Relaxed surfaces of MgHf5N5 (C2/m)

Miller indices refer to the conventional cell with roughly a = 10.0 Å, b = 4.5 Å, c = 6.3 Å, beta = 108.7°. A slab's termination, or an adsorbate's site, needn't be the most stable one. Unless it was free, the lattice is the bulk crystal's, which may come from another functional.

A (010) slab (25 Hf, 5 Mg and 25 N atoms), relaxed in r2SCAN:
55
Lattice="6.3787 0 0 -3.1212 9.5702 0 0 0 23.9391" pbc="T T F"
N 1.611 1.649 7.446
N 4.785 1.647 7.446
N -1.527 7.923 7.446
N 1.647 7.921 7.446
Mg 0 0 7.512
N 1.629 4.785 7.456
Hf 3.189 0 7.618
Hf 0.065 3.147 7.58
Hf 3.168 3.138 7.607
Hf 0.089 6.432 7.607
Hf 3.192 6.423 7.58
N 0 0 9.743
Hf 1.593 1.587 9.745
Hf 4.829 1.568 9.75
N 0.045 3.164 9.71
N 3.189 3.21 9.739
Hf -1.561 4.785 9.738
N 0.069 6.36 9.739
N 3.213 6.406 9.71
Hf -1.572 8.003 9.75
Hf 1.664 7.983 9.745
Mg 1.629 4.785 9.756
Mg 0 0 11.97
Hf 3.189 0 11.97
N 1.597 1.605 11.97
N 4.816 1.588 11.97
Hf 0.045 3.148 11.97
Hf 3.168 3.196 11.97
N 1.629 4.785 11.97
Hf 0.089 6.374 11.97
Hf 3.212 6.422 11.97
N -1.558 7.982 11.97
N 1.66 7.965 11.97
N 0 0 14.196
Hf 1.593 1.587 14.194
Hf 4.829 1.568 14.189
N 0.045 3.164 14.229
N 3.189 3.21 14.2
Hf -1.561 4.785 14.201
Mg 1.629 4.785 14.183
N 0.069 6.36 14.2
N 3.213 6.406 14.229
Hf -1.572 8.003 14.189
Hf 1.664 7.983 14.194
Hf 3.189 0 16.321
Hf 3.168 3.138 16.332
Hf 0.089 6.432 16.332
Mg 0 0 16.427
Hf 0.065 3.147 16.359
Hf 3.192 6.423 16.359
N 1.611 1.649 16.493
N 4.785 1.647 16.493
N 1.629 4.785 16.483
N -1.527 7.923 16.493
N 1.647 7.921 16.493

A (20-1) slab (15 Hf, 3 Mg and 15 N atoms), relaxed in r2SCAN with the first 11 atoms held:
33
Lattice="4.4696 0 0 2.2348 6.7423 0 0 0 26.3543" pbc="T T F"
Hf 4.47 2.247 12.032
Hf 2.235 4.528 12.027
N 4.47 4.515 12.031
N 2.235 6.721 12.032
Hf 4.47 6.708 12.037
Hf 2.235 2.275 14.327
N 4.47 2.26 14.307
N 2.235 4.494 14.295
Mg 4.47 4.494 14.295
Hf 2.235 6.713 14.263
N 4.47 6.728 14.283
N 4.47 0.014 7.482
N 2.235 2.249 7.465
Hf 2.235 0.079 7.625
Hf 4.47 2.201 7.626
Hf 2.235 4.519 7.594
Hf 2.235 2.233 9.747
N 2.235 0 9.772
Mg 4.47 0.007 9.803
N 4.47 2.225 9.76
N 2.235 4.534 9.767
Hf 4.47 4.528 9.792
Hf 2.235 4.455 16.547
Hf 2.235 0.026 16.551
Hf 4.47 2.244 16.552
N 2.235 2.278 16.568
N 4.47 4.472 16.634
Hf 4.47 0.082 18.843
Mg 2.235 2.252 18.825
N 2.235 4.549 18.832
Hf 4.47 4.485 18.763
N 4.47 2.268 18.871
N 4.47 6.688 18.911
